Relaxed surfaces of Sc6Sb5Te (C2/m)

Miller indices refer to the conventional cell with roughly a = 7.2 Å, b = 12.5 Å, c = 7.2 Å, beta = 109.5°. A slab's termination, or an adsorbate's site, needn't be the most stable one. Unless it was free, the lattice is the bulk crystal's, which may come from another functional.

A (131) slab with H added as an adsorbate (1 H, 15 Sb, 18 Sc and 3 Te atoms), relaxed in RPBE with the first 24 atoms held:
37
Lattice="9.401 0 0 3.7629 11.2915 0 0 0 20.9498" pbc="T T F"
Sb 3.766 1.88 6.119
Sb 7.52 3.765 6.118
Sb 1.906 5.645 6.089
Te 5.646 7.529 6.129
Sb 9.381 9.418 6.118
Sb 13.157 11.288 6.121
Sc 6.587 0.944 6.363
Sc 10.336 2.823 6.379
Sc 4.692 4.644 6.4
Sc 8.531 6.561 6.396
Sc 12.157 8.495 6.397
Sc 6.593 10.412 6.406
Te 6.581 0.942 9.225
Sc 3.71 1.9 9.233
Sb 10.32 2.832 9.218
Sc 7.529 3.809 9.22
Sb 4.696 4.708 9.226
Sc 1.884 5.647 9.182
Sb 8.462 6.588 9.225
Sb 2.828 8.468 9.223
Sc 9.396 9.366 9.23
Sb 6.605 10.344 9.231
Sc 3.814 11.275 9.217
Sc 5.64 7.529 9.268
Sc 6.574 0.941 12.092
Sc 0.929 2.766 12.05
Sc 4.766 4.682 12.06
Sc 12.216 8.531 12.059
Sc 6.582 10.35 12.078
Sb 9.395 0.005 12.319
Sb 3.763 1.885 12.314
Sb 7.531 3.72 12.292
Te 1.921 5.629 12.272
Sc 8.408 6.607 12.311
Sb 5.578 7.544 12.325
Sb 9.409 9.449 12.293
H 8.608 6.522 14.129

A (131) slab with H added as an adsorbate (1 H, 15 Sb, 18 Sc and 3 Te atoms), relaxed in RPBE with the first 24 atoms held:
37
Lattice="9.401 0 0 3.7629 11.2915 0 0 0 20.9498" pbc="T T F"
Sb 3.766 1.88 6.119
Sb 7.52 3.765 6.118
Sb 1.906 5.645 6.089
Te 5.646 7.529 6.129
Sb 9.381 9.418 6.118
Sb 13.157 11.288 6.121
Sc 6.587 0.944 6.363
Sc 10.336 2.823 6.379
Sc 4.692 4.644 6.4
Sc 8.531 6.561 6.396
Sc 12.157 8.495 6.397
Sc 6.593 10.412 6.406
Te 6.581 0.942 9.225
Sc 3.71 1.9 9.233
Sb 10.32 2.832 9.218
Sc 7.529 3.809 9.22
Sb 4.696 4.708 9.226
Sc 1.884 5.647 9.182
Sb 8.462 6.588 9.225
Sb 2.828 8.468 9.223
Sc 9.396 9.366 9.23
Sb 6.605 10.344 9.231
Sc 3.814 11.275 9.217
Sc 5.64 7.529 9.268
Sc 1.043 2.758 12.039
Sc 12.118 8.554 12.046
Sc 6.551 0.815 12.081
Sc 5.001 4.835 12.111
Sc 8.169 6.469 12.112
Sc 6.61 10.496 12.066
Sb 7.648 3.535 12.193
Sb 5.512 7.774 12.225
Sb 3.855 1.984 12.328
Te 11.273 5.655 12.288
Sb 9.317 9.335 12.334
Sb 9.394 0.013 12.352
H 6.584 5.655 13.127

A (131) slab with OH added as an adsorbate (1 H, 1 O, 15 Sb, 18 Sc and 3 Te atoms), relaxed in RPBE with the first 24 atoms held:
38
Lattice="9.401 0 0 3.7629 11.2915 0 0 0 20.9498" pbc="T T F"
Sb 3.766 1.88 6.119
Sb 7.52 3.765 6.118
Sb 1.906 5.645 6.089
Te 5.646 7.529 6.129
Sb 9.381 9.418 6.118
Sb 13.157 11.288 6.121
Sc 6.587 0.944 6.363
Sc 10.336 2.823 6.379
Sc 4.692 4.644 6.4
Sc 8.531 6.561 6.396
Sc 12.157 8.495 6.397
Sc 6.593 10.412 6.406
Te 6.581 0.942 9.225
Sc 3.71 1.9 9.233
Sb 10.32 2.832 9.218
Sc 7.529 3.809 9.22
Sb 4.696 4.708 9.226
Sc 1.884 5.647 9.182
Sb 8.462 6.588 9.225
Sb 2.828 8.468 9.223
Sc 9.396 9.366 9.23
Sb 6.605 10.344 9.231
Sc 3.814 11.275 9.217
Sc 5.64 7.529 9.268
Sc 0.925 2.766 12.051
Sc 4.763 4.685 12.055
Sc 8.397 6.615 12.064
Sc 12.239 8.53 12.053
Sc 6.596 10.351 12.078
Sb 3.734 1.901 12.285
Sb 7.55 3.794 12.291
Te 1.882 5.648 12.311
Sb 9.399 9.375 12.288
Sb 3.793 11.283 12.283
Sb 5.618 7.529 12.35
Sc 6.576 0.942 12.796
O 6.572 0.946 14.647
H 6.379 1.112 15.576

A (131) slab (15 Sb, 18 Sc and 3 Te atoms), relaxed in RPBE with the first 24 atoms held:
36
Lattice="9.401 0 0 3.7629 11.2915 0 0 0 20.9498" pbc="T T F"
Sb 3.766 1.88 6.119
Sb 7.52 3.765 6.118
Sb 1.906 5.645 6.089
Te 5.646 7.529 6.129
Sb 9.381 9.418 6.118
Sb 13.157 11.288 6.121
Sc 6.587 0.944 6.363
Sc 10.336 2.823 6.379
Sc 4.692 4.644 6.4
Sc 8.531 6.561 6.396
Sc 12.157 8.495 6.397
Sc 6.593 10.412 6.406
Te 6.581 0.942 9.225
Sc 3.71 1.9 9.233
Sb 10.32 2.832 9.218
Sc 7.529 3.809 9.22
Sb 4.696 4.708 9.226
Sc 1.884 5.647 9.182
Sb 8.462 6.588 9.225
Sb 2.828 8.468 9.223
Sc 9.396 9.366 9.23
Sb 6.605 10.344 9.231
Sc 3.814 11.275 9.217
Sc 5.64 7.529 9.268
Sc 0.932 2.763 12.044
Sc 6.576 0.94 12.088
Sc 4.771 4.68 12.054
Sc 8.395 6.615 12.055
Sc 12.234 8.531 12.051
Sc 6.59 10.351 12.072
Sb 9.398 0.004 12.33
Sb 3.769 1.886 12.33
Sb 7.546 3.757 12.335
Te 11.282 5.646 12.321
Sb 9.406 9.41 12.334
Sb 5.619 7.53 12.363

A (10-1) slab with H added as an adsorbate (1 H, 15 Sb, 18 Sc and 3 Te atoms), relaxed in RPBE with the first 24 atoms held:
37
Lattice="8.4092 0 0 0 12.6124 0 0 0 20.9447" pbc="T T F"
Sb 2.107 2.114 6.115
Sb 6.304 2.071 6.118
Te 2.102 6.306 6.13
Sb 6.307 6.306 6.081
Sb 2.107 10.498 6.115
Sb 6.304 10.541 6.118
Sc 0.021 0 6.386
Sc 4.184 0 6.36
Sc 4.255 4.156 6.395
Sc 8.359 4.156 6.393
Sc 4.255 8.457 6.395
Sc 8.359 8.456 6.393
Sb 0 0 9.222
Te 4.205 0 9.222
Sc 2.064 2.134 9.212
Sc 6.346 2.134 9.233
Sb 0 4.238 9.222
Sb 4.205 4.198 9.222
Sc 6.291 6.306 9.172
Sb 0 8.374 9.222
Sb 4.205 8.414 9.222
Sc 2.064 10.478 9.212
Sc 6.346 10.478 9.233
Sc 2.118 6.306 9.273
Sc 8.392 0.004 12.065
Sc 4.157 4.151 12.061
Sc 0.055 8.441 12.06
Sc 4.166 8.456 12.052
Sc 4.226 12.594 12.089
Sb 2.134 2.04 12.289
Sb 6.273 2.079 12.283
Sc 0.039 4.165 12.3
Sb 2.136 6.332 12.322
Te 6.278 6.335 12.27
Sb 2.1 10.533 12.309
Sb 6.316 10.492 12.312
H 8.296 4.278 14.121

A (10-1) slab with H added as an adsorbate (1 H, 15 Sb, 18 Sc and 3 Te atoms), relaxed in RPBE with the first 24 atoms held:
37
Lattice="8.4092 0 0 0 12.6124 0 0 0 20.9447" pbc="T T F"
Sb 2.107 2.114 6.115
Sb 6.304 2.071 6.118
Te 2.102 6.306 6.13
Sb 6.307 6.306 6.081
Sb 2.107 10.498 6.115
Sb 6.304 10.541 6.118
Sc 0.021 0 6.386
Sc 4.184 0 6.36
Sc 4.255 4.156 6.395
Sc 8.359 4.156 6.393
Sc 4.255 8.457 6.395
Sc 8.359 8.456 6.393
Sb 0 0 9.222
Te 4.205 0 9.222
Sc 2.064 2.134 9.212
Sc 6.346 2.134 9.233
Sb 0 4.238 9.222
Sb 4.205 4.198 9.222
Sc 6.291 6.306 9.172
Sb 0 8.374 9.222
Sb 4.205 8.414 9.222
Sc 2.064 10.478 9.212
Sc 6.346 10.478 9.233
Sc 2.118 6.306 9.273
Sc 0.073 4.027 12.049
Sc 4.144 4.322 12.044
Sc 0.045 8.456 12.046
Sc 4.148 8.464 12.048
Sc 8.405 0.094 12.061
Sc 4.231 12.471 12.075
Sb 2.281 2.064 12.306
Sb 6.134 2.115 12.307
Te 6.339 6.312 12.322
Sb 2.071 10.528 12.33
Sb 6.34 10.483 12.333
Sb 2.058 6.317 12.371
H 8.314 2.079 12.793

A (10-1) slab with OH added as an adsorbate (1 H, 1 O, 15 Sb, 18 Sc and 3 Te atoms), relaxed in RPBE with the first 24 atoms held:
38
Lattice="8.4092 0 0 0 12.6124 0 0 0 20.9447" pbc="T T F"
Sb 2.107 2.114 6.115
Sb 6.304 2.071 6.118
Te 2.102 6.306 6.13
Sb 6.307 6.306 6.081
Sb 2.107 10.498 6.115
Sb 6.304 10.541 6.118
Sc 0.021 0 6.386
Sc 4.184 0 6.36
Sc 4.255 4.156 6.395
Sc 8.359 4.156 6.393
Sc 4.255 8.457 6.395
Sc 8.359 8.456 6.393
Sb 0 0 9.222
Te 4.205 0 9.222
Sc 2.064 2.134 9.212
Sc 6.346 2.134 9.233
Sb 0 4.238 9.222
Sb 4.205 4.198 9.222
Sc 6.291 6.306 9.172
Sb 0 8.374 9.222
Sb 4.205 8.414 9.222
Sc 2.064 10.478 9.212
Sc 6.346 10.478 9.233
Sc 2.118 6.306 9.273
Sc 8.387 0 12.062
Sc 0.049 4.167 12.061
Sc 4.155 4.152 12.053
Sc 0.049 8.445 12.061
Sc 4.155 8.461 12.053
Sb 2.084 2.095 12.279
Sb 6.329 2.144 12.28
Te 6.3 6.306 12.313
Sb 2.083 10.516 12.278
Sb 6.33 10.467 12.279
Sb 2.11 6.306 12.353
Sc 4.227 -0.001 12.791
O 4.207 12.608 14.645
H 3.92 0.052 15.561

A (10-1) slab (15 Sb, 18 Sc and 3 Te atoms), relaxed in RPBE with the first 24 atoms held:
36
Lattice="8.4092 0 0 0 12.6124 0 0 0 20.9447" pbc="T T F"
Sb 2.107 2.114 6.115
Sb 6.304 2.071 6.118
Te 2.102 6.306 6.13
Sb 6.307 6.306 6.081
Sb 2.107 10.498 6.115
Sb 6.304 10.541 6.118
Sc 0.021 0 6.386
Sc 4.184 0 6.36
Sc 4.255 4.156 6.395
Sc 8.359 4.156 6.393
Sc 4.255 8.457 6.395
Sc 8.359 8.456 6.393
Sb 0 0 9.222
Te 4.205 0 9.222
Sc 2.064 2.134 9.212
Sc 6.346 2.134 9.233
Sb 0 4.238 9.222
Sb 4.205 4.198 9.222
Sc 6.291 6.306 9.172
Sb 0 8.374 9.222
Sb 4.205 8.414 9.222
Sc 2.064 10.478 9.212
Sc 6.346 10.478 9.233
Sc 2.118 6.306 9.273
Sc 4.139 4.157 12.049
Sc 4.139 8.456 12.049
Sc 4.214 -0.001 12.082
Sc 8.373 0 12.058
Sc 0.037 4.155 12.052
Sc 0.038 8.456 12.052
Sb 2.092 2.07 12.325
Sb 6.287 2.116 12.326
Te 6.293 6.306 12.318
Sb 2.091 10.542 12.323
Sb 6.288 10.496 12.325
Sb 2.088 6.306 12.362

A (131) slab with N added as an adsorbate (1 N, 15 Sb, 18 Sc and 3 Te atoms), relaxed in RPBE with the first 24 atoms held:
37
Lattice="9.401 0 0 3.7629 11.2915 0 0 0 20.9498" pbc="T T F"
Sb 3.766 1.88 6.119
Sb 7.52 3.765 6.118
Sb 1.906 5.645 6.089
Te 5.646 7.529 6.129
Sb 9.381 9.418 6.118
Sb 13.157 11.288 6.121
Sc 6.587 0.944 6.363
Sc 10.336 2.823 6.379
Sc 4.692 4.644 6.4
Sc 8.531 6.561 6.396
Sc 12.157 8.495 6.397
Sc 6.593 10.412 6.406
Te 6.581 0.942 9.225
Sc 3.71 1.9 9.233
Sb 10.32 2.832 9.218
Sc 7.529 3.809 9.22
Sb 4.696 4.708 9.226
Sc 1.884 5.647 9.182
Sb 8.462 6.588 9.225
Sb 2.828 8.468 9.223
Sc 9.396 9.366 9.23
Sb 6.605 10.344 9.231
Sc 3.814 11.275 9.217
Sc 5.64 7.529 9.268
Sc 1.184 2.798 12.037
Sc 12.121 8.59 12.044
Sc 6.492 0.686 12.08
Sc 6.595 10.499 12.068
Sc 5.004 4.875 12.191
Sc 8.128 6.411 12.183
Sb 5.484 7.826 12.242
Sb 9.391 0.073 12.274
Sb 7.727 3.332 12.304
Te 11.241 5.693 12.306
Sb 3.899 1.966 12.357
Sb 9.29 9.292 12.352
N 6.803 5.15 12.977

A (10-1) slab with N added as an adsorbate (1 N, 15 Sb, 18 Sc and 3 Te atoms), relaxed in RPBE with the first 24 atoms held:
37
Lattice="8.4092 0 0 0 12.6124 0 0 0 20.9447" pbc="T T F"
Sb 2.107 2.114 6.115
Sb 6.304 2.071 6.118
Te 2.102 6.306 6.13
Sb 6.307 6.306 6.081
Sb 2.107 10.498 6.115
Sb 6.304 10.541 6.118
Sc 0.021 0 6.386
Sc 4.184 0 6.36
Sc 4.255 4.156 6.395
Sc 8.359 4.156 6.393
Sc 4.255 8.457 6.395
Sc 8.359 8.456 6.393
Sb 0 0 9.222
Te 4.205 0 9.222
Sc 2.064 2.134 9.212
Sc 6.346 2.134 9.233
Sb 0 4.238 9.222
Sb 4.205 4.198 9.222
Sc 6.291 6.306 9.172
Sb 0 8.374 9.222
Sb 4.205 8.414 9.222
Sc 2.064 10.478 9.212
Sc 6.346 10.478 9.233
Sc 2.118 6.306 9.273
Sc 4.181 8.152 12.039
Sc 4.281 0.269 12.068
Sc 0.057 4.158 12.052
Sc 4.104 4.157 12.064
Sc 0.023 8.797 12.177
Sb 5.954 10.487 12.184
Sc 8.341 12.333 12.169
Sb 2.03 2.063 12.318
Sb 6.347 2.186 12.343
Te 6.344 6.252 12.326
Sb 2.55 10.549 12.33
Sb 2.014 6.303 12.369
N 0.471 10.566 12.923

A (10-1) slab with N added as an adsorbate (1 N, 15 Sb, 18 Sc and 3 Te atoms), relaxed in RPBE with the first 24 atoms held:
37
Lattice="8.4092 0 0 0 12.6124 0 0 0 20.9447" pbc="T T F"
Sb 2.107 2.114 6.115
Sb 6.304 2.071 6.118
Te 2.102 6.306 6.13
Sb 6.307 6.306 6.081
Sb 2.107 10.498 6.115
Sb 6.304 10.541 6.118
Sc 0.021 0 6.386
Sc 4.184 0 6.36
Sc 4.255 4.156 6.395
Sc 8.359 4.156 6.393
Sc 4.255 8.457 6.395
Sc 8.359 8.456 6.393
Sb 0 0 9.222
Te 4.205 0 9.222
Sc 2.064 2.134 9.212
Sc 6.346 2.134 9.233
Sb 0 4.238 9.222
Sb 4.205 4.198 9.222
Sc 6.291 6.306 9.172
Sb 0 8.374 9.222
Sb 4.205 8.414 9.222
Sc 2.064 10.478 9.212
Sc 6.346 10.478 9.233
Sc 2.118 6.306 9.273
Sc 8.189 0 12.14
Sc 0.15 4.165 12.058
Sc 4.057 4.168 12.054
Sc 0.15 8.447 12.058
Sc 4.057 8.444 12.054
Sc 4.44 0 12.173
Sb 2.107 2.023 12.303
Sb 6.306 2.361 12.282
Te 6.31 6.306 12.271
Sb 6.306 10.251 12.282
Sb 2.107 10.59 12.303
Sb 2.102 6.306 12.397
N 6.313 0 12.872
